Relaxed structures: P42/mnm ZnF2(110) on F-43m CdTe(110)

3 cells of ZnF2(110) on 2 of CdTe(110), with [1-10] along [001]; the film is strained by −1.5% and −1.8% in the plane and +1.3% along its normal. The learned potential PET-MAD placed the film on the substrate, for up to three pairs of terminations. DFT then relaxed up to 6 Å on each side of the interface, with the rest of the substrate held and the rest of the film rigid, and the same atoms of each slab alone.

The interface (20 Cd, 72 F, 20 Te and 36 Zn atoms), relaxed in r2SCAN+rVV10:
148
Lattice="0 6.5269 0 -9.2304 0 0 0 0 56" pbc="T T F"
Te -4.618 5.041 7.065
Te -0.002 5.041 7.065
Cd -6.927 3.733 7.872
Cd -2.311 3.733 7.872
Cd -4.616 6.459 9.485
Cd -0.001 6.459 9.485
Te -6.926 1.579 9.614
Te -2.31 1.579 9.614
Cd -6.923 3.264 11.876
Cd -2.308 3.264 11.876
Te -4.615 4.895 11.876
Te 0 4.895 11.876
Cd -4.615 0 14.183
Cd 0 0 14.183
Te -6.923 1.632 14.183
Te -2.308 1.632 14.183
Cd -6.923 3.264 16.491
Cd -2.308 3.264 16.491
Te -4.615 4.895 16.491
Te 0 4.895 16.491
Cd -4.615 0 18.799
Cd 0 0 18.799
Te -6.923 1.632 18.799
Te -2.308 1.632 18.799
Cd -6.923 3.264 21.106
Cd -2.308 3.264 21.106
Te -4.615 4.895 21.106
Te 0 4.895 21.106
Cd -4.615 0 23.414
Cd 0 0 23.414
Te -6.923 1.632 23.414
Te -2.308 1.632 23.414
Te -9.22 4.827 25.649
Cd -6.908 3.256 25.739
Cd -2.3 3.256 25.74
Te -4.604 4.88 25.711
Cd -4.59 0.275 27.749
Cd -9.206 6.42 27.91
Te -7.004 1.675 28.058
Te -2.181 1.677 28.061
F -4.577 5.351 29.518
F -7.727 5.267 29.558
F -1.43 5.27 29.558
Zn -7.623 1.986 30.741
Zn -1.531 1.987 30.744
F -9.194 0.705 30.83
F -9.192 3.222 30.776
F -6.056 3.279 30.837
F -3.096 3.28 30.843
Zn -6.133 5.257 30.806
Zn -3.022 5.259 30.807
Zn -9.192 5.208 30.94
F -6.056 0.708 31.015
F -3.095 0.708 31.024
Zn -4.577 2.008 31.059
F -7.638 5.213 32.2
F -4.578 5.199 32.166
F -1.516 5.215 32.198
F -7.648 2.047 32.823
F -1.504 2.044 32.824
F -4.574 2.079 32.985
Zn -9.19 2.025 34.139
F -6.111 0.046 34.184
F -3.04 0.046 34.183
F -9.191 0.052 34.176
Zn -6.144 2.021 34.235
Zn -3.006 2.02 34.236
F -9.191 3.992 34.217
F -6.122 3.994 34.239
F -3.03 3.994 34.24
Zn -7.648 5.284 34.214
Zn -4.575 5.271 34.182
Zn -1.503 5.284 34.213
F -7.651 2.016 35.53
F -4.574 2.016 35.53
F -1.498 2.016 35.53
F -7.651 5.28 36.22
F -4.574 5.28 36.22
F -1.498 5.28 36.22
F -9.19 0.726 37.552
F -6.113 0.726 37.552
F -3.036 0.726 37.552
Zn -7.651 2.016 37.552
Zn -4.574 2.016 37.552
Zn -1.498 2.016 37.552
F -9.19 3.306 37.551
F -6.113 3.306 37.551
F -3.036 3.306 37.551
Zn -9.19 5.279 37.551
Zn -6.113 5.279 37.551
Zn -3.036 5.279 37.551
F -7.651 5.279 38.883
F -4.574 5.279 38.883
F -1.498 5.279 38.883
F -7.651 2.016 39.573
F -4.574 2.016 39.573
F -1.498 2.016 39.573
F -9.19 0.042 40.904
F -6.113 0.042 40.904
F -3.036 0.042 40.904
Zn -9.19 2.016 40.904
Zn -6.113 2.016 40.904
Zn -3.036 2.016 40.904
F -9.19 3.989 40.905
F -6.113 3.989 40.905
F -3.036 3.989 40.905
Zn -7.651 5.279 40.904
Zn -4.574 5.279 40.904
Zn -1.498 5.279 40.904
F -7.651 2.016 42.236
F -4.574 2.016 42.236
F -1.498 2.016 42.236
F -7.651 5.28 42.926
F -4.574 5.28 42.926
F -1.498 5.28 42.926
F -9.191 0.723 44.245
F -6.114 0.723 44.245
F -3.037 0.723 44.245
F -9.191 3.31 44.249
F -6.114 3.31 44.249
F -3.038 3.31 44.249
Zn -9.189 5.28 44.21
Zn -6.112 5.28 44.21
Zn -3.035 5.28 44.21
Zn -7.653 2.016 44.301
Zn -4.576 2.016 44.301
Zn -1.499 2.016 44.301
F -7.65 5.281 45.547
F -4.574 5.281 45.547
F -1.497 5.281 45.547
F -7.652 2.013 46.309
F -4.575 2.013 46.309
F -1.498 2.013 46.309
Zn -7.648 5.283 47.508
Zn -4.571 5.283 47.508
Zn -1.494 5.283 47.508
F -9.186 4.061 47.731
F -6.11 4.061 47.731
F -3.033 4.061 47.731
F -9.188 6.5 47.745
F -6.111 6.5 47.745
F -3.034 6.5 47.745
Zn -9.188 2.016 47.766
Zn -6.111 2.016 47.766
Zn -3.034 2.016 47.766
F -7.65 2.023 48.927
F -4.574 2.023 48.927
F -1.497 2.023 48.927

The strained slab of P42/mnm ZnF2(110) alone (72 F and 36 Zn atoms), relaxed in r2SCAN+rVV10:
108
Lattice="0 6.5269 0 -9.2304 0 0 0 0 33.6" pbc="T T F"
F -7.647 5.245 7.106
F -4.57 5.246 7.105
F -1.493 5.245 7.107
F -9.185 0.824 8.218
F -6.109 0.824 8.218
F -3.032 0.824 8.217
Zn -9.185 5.303 8.261
Zn -6.108 5.303 8.261
Zn -3.032 5.303 8.261
F -9.186 3.264 8.388
F -6.108 3.264 8.387
F -3.031 3.263 8.388
Zn -7.647 2.03 8.532
Zn -4.57 2.029 8.532
Zn -1.493 2.029 8.531
F -7.647 5.354 9.716
F -4.571 5.354 9.717
F -1.494 5.354 9.716
F -7.649 1.974 10.485
F -4.572 1.973 10.485
F -1.495 1.974 10.485
F -9.187 3.982 11.742
F -6.11 3.982 11.742
F -3.033 3.982 11.742
Zn -7.648 5.283 11.723
Zn -4.572 5.283 11.723
Zn -1.495 5.283 11.723
F -9.187 0.042 11.806
F -6.11 0.042 11.805
F -3.033 0.042 11.806
Zn -9.187 2.011 11.823
Zn -6.11 2.011 11.823
Zn -3.033 2.012 11.823
F -7.649 2.017 13.103
F -4.572 2.017 13.103
F -1.495 2.017 13.103
F -7.649 5.281 13.794
F -4.572 5.281 13.794
F -1.495 5.281 13.794
F -9.187 0.728 15.125
F -6.11 0.728 15.125
F -3.034 0.728 15.125
Zn -7.649 2.018 15.125
Zn -4.572 2.018 15.125
Zn -1.495 2.018 15.125
F -9.187 3.308 15.124
F -6.111 3.308 15.124
F -3.034 3.308 15.124
Zn -9.187 5.281 15.125
Zn -6.11 5.281 15.125
Zn -3.034 5.281 15.125
F -7.649 5.281 16.456
F -4.572 5.281 16.456
F -1.495 5.281 16.456
F -7.649 2.018 17.147
F -4.572 2.018 17.147
F -1.495 2.018 17.147
F -9.187 0.044 18.477
F -6.111 0.044 18.477
F -3.034 0.044 18.477
Zn -9.187 2.018 18.478
Zn -6.11 2.018 18.478
Zn -3.034 2.018 18.478
F -9.187 3.991 18.478
F -6.11 3.991 18.478
F -3.034 3.991 18.478
Zn -7.649 5.281 18.478
Zn -4.572 5.281 18.478
Zn -1.495 5.281 18.478
F -7.649 2.017 19.809
F -4.572 2.017 19.809
F -1.495 2.017 19.809
F -7.649 5.281 20.5
F -4.572 5.281 20.5
F -1.495 5.281 20.5
F -9.188 0.725 21.818
F -6.111 0.725 21.818
F -3.034 0.725 21.818
F -9.189 3.311 21.823
F -6.112 3.311 21.823
F -3.035 3.311 21.823
Zn -9.186 5.281 21.783
Zn -6.109 5.281 21.783
Zn -3.033 5.281 21.783
Zn -7.65 2.018 21.875
Zn -4.574 2.018 21.875
Zn -1.497 2.018 21.875
F -7.648 5.283 23.12
F -4.571 5.283 23.12
F -1.494 5.283 23.12
F -7.649 2.015 23.882
F -4.572 2.015 23.882
F -1.496 2.015 23.882
Zn -7.645 5.284 25.081
Zn -4.568 5.284 25.081
Zn -1.492 5.284 25.081
Zn -9.186 2.018 25.339
Zn -6.109 2.018 25.339
Zn -3.032 2.018 25.339
F -9.184 4.063 25.304
F -6.107 4.063 25.304
F -3.03 4.063 25.304
F -9.186 6.502 25.318
F -6.109 6.502 25.318
F -3.032 6.502 25.318
F -7.648 2.025 26.5
F -4.571 2.025 26.5
F -1.494 2.025 26.5
